Relaxed point defects in ScNiAl (Imma)

Each is one defect in a periodic cell, named by the atoms that it adds and removes. Nearby atoms may have rearranged, and its site needn't be the most stable one. Unless it was free, the lattice is the bulk crystal's, which may come from another functional.

One Sc vacancy (Al16Ni16Sc15), relaxed in r2SCAN:
47
Lattice="-5.1896 -5.15 6.8943 -5.1896 -5.15 -6.8943 5.1896 -5.15 -6.8943" pbc="T T T"
Ni 0 -10.298 -13.749
Al -1.31 -9.012 -11.999
Sc -2.228 -9.012 -8.048
Ni -5.19 -12.876 -6.854
Ni -5.19 -10.318 -6.877
Ni -5.19 -7.707 -6.877
Ni 0 -7.663 -6.89
Sc -2.657 -11.566 -5.995
Sc -2.657 -6.459 -5.995
Sc 2.657 -6.459 -5.995
Al -3.88 -9.012 -5.249
Al -1.294 -9.012 -5.206
Al 1.294 -9.012 -5.206
Al -3.88 -3.862 -5.104
Sc 0 -6.444 -4.411
Sc -5.19 -11.659 -4.303
Sc -5.19 -6.366 -4.303
Ni -2.613 -10.292 -3.476
Ni -2.613 -7.733 -3.476
Ni -2.508 -5.196 -3.501
Ni 2.508 -5.196 -3.501
Sc -5.19 -9.012 -2.583
Sc 0 -9.012 -2.529
Sc 0 -3.862 -2.432
Al -1.301 -11.583 -1.732
Al -6.482 -11.527 -1.727
Al -3.897 -11.527 -1.727
Al -6.482 -6.498 -1.727
Al -3.897 -6.498 -1.727
Al -1.301 -6.442 -1.732
Al 1.301 -6.442 -1.732
Sc -2.961 -3.862 -1.154
Sc -7.786 -9.012 -0.914
Sc -2.593 -9.012 -0.914
Ni -5.19 -10.278 -0.005
Ni -5.19 -7.747 -0.005
Ni -5.19 -5.212 0.004
Sc -2.533 -6.416 0.9
Al -1.31 -3.862 1.645
Al -6.481 -9.012 1.717
Al -3.898 -9.012 1.717
Sc -5.19 -6.431 2.483
Ni -7.697 -7.679 3.393
Ni -2.682 -7.679 3.393
Ni -2.576 -5.142 3.418
Ni -2.576 -2.583 3.418
Al -3.889 -6.433 5.162

One Ni vacancy (Al16Ni15Sc16), relaxed in r2SCAN:
47
Lattice="-5.1896 -5.15 6.8943 -5.1896 -5.15 -6.8943 5.1896 -5.15 -6.8943" pbc="T T T"
Sc 0 -9.016 -9.453
Al -3.886 -11.587 -8.613
Al -1.292 -11.576 -8.634
Al -3.885 -6.465 -8.597
Sc -2.596 -9.014 -7.826
Ni -5.19 -12.863 -6.883
Ni 0 -7.73 -6.887
Ni 0 -5.15 -6.894
Sc -2.596 -11.586 -5.962
Sc -2.5 -6.465 -5.955
Sc 2.5 -6.465 -5.955
Al -3.885 -14.135 -5.191
Al -3.886 -9.013 -5.175
Al -1.292 -9.024 -5.155
Al -1.293 -3.859 -5.163
Al 1.293 -3.859 -5.163
Sc -5.19 -11.577 -4.375
Sc -5.19 -6.456 -4.414
Sc 0 -6.434 -4.346
Ni -2.617 -5.155 -3.478
Ni 2.617 -5.155 -3.478
Ni -2.572 -10.295 -3.416
Ni -2.595 -7.725 -3.447
Ni -2.595 -2.575 -3.447
Ni 2.595 -2.575 -3.447
Sc -5.19 -9.016 -2.548
Sc 0 -8.994 -2.481
Sc 0 -3.873 -2.52
Al -6.482 -11.591 -1.731
Al -3.897 -11.591 -1.731
Al -3.897 -6.426 -1.74
Al -1.303 -6.437 -1.719
Al -1.304 -1.315 -1.703
Sc -7.69 -8.985 -0.94
Sc -2.689 -8.985 -0.94
Sc -2.593 -3.864 -0.932
Ni -5.19 -7.72 -0.007
Ni -5.19 -5.15 0
Ni 0 -5.15 0
Ni 0 -2.587 -0.011
Sc -2.593 -6.436 0.932
Al -1.304 -8.985 1.703
Al -3.897 -3.874 1.74
Al -1.303 -3.863 1.719
Sc -5.19 -6.434 2.559
Ni -2.595 -2.575 3.447
Ni -2.617 -5.145 3.478

One Al vacancy (Al15Ni16Sc16), relaxed in r2SCAN:
47
Lattice="-5.1896 -5.15 6.8943 -5.1896 -5.15 -6.8943 5.1896 -5.15 -6.8943" pbc="T T T"
Ni -2.537 -10.293 -10.357
Sc 0.075 -9.012 -9.487
Al -3.882 -11.585 -8.629
Al -1.297 -6.437 -8.618
Al 1.288 -6.435 -8.607
Sc -2.53 -9.012 -7.82
Ni -5.18 -10.311 -6.89
Ni -0.015 -10.296 -6.9
Ni -5.18 -7.714 -6.89
Ni -0.015 -7.729 -6.9
Ni -0.058 -5.143 -6.879
Sc -2.612 -11.578 -5.961
Sc -2.612 -6.447 -5.961
Sc 2.608 -6.431 -5.958
Al -6.432 -14.162 -5.237
Al -3.892 -9.012 -5.171
Al -1.301 -9.012 -5.156
Al 1.297 -3.862 -5.171
Al -1.352 -3.862 -5.105
Sc -5.173 -11.578 -4.381
Sc -5.173 -6.447 -4.381
Sc -0.014 -6.431 -4.384
Ni -7.726 -12.882 -3.463
Ni -2.604 -10.311 -3.452
Ni -2.604 -7.714 -3.452
Ni -7.77 -10.296 -3.442
Ni -7.77 -7.729 -3.442
Ni -2.583 -5.133 -3.415
Ni -2.583 -2.592 -3.415
Sc -5.254 -9.012 -2.522
Sc 0.016 -9.012 -2.523
Sc 0.04 -3.862 -2.499
Al -9.072 -11.59 -1.734
Al -6.487 -6.437 -1.724
Al -3.902 -6.44 -1.713
Al -1.297 -6.437 -1.724
Al -1.297 -1.287 -1.724
Sc -7.859 -9.012 -0.854
Sc -2.635 -9.012 -0.948
Sc -2.61 -3.862 -0.924
Ni -0.011 -10.283 -0.032
Ni -5.248 -7.732 0.016
Ni -0.011 -7.742 -0.032
Sc -2.581 -6.444 0.936
Al -3.892 -3.862 1.724
Al -1.293 -3.862 1.709
Sc -5.203 -6.444 2.511
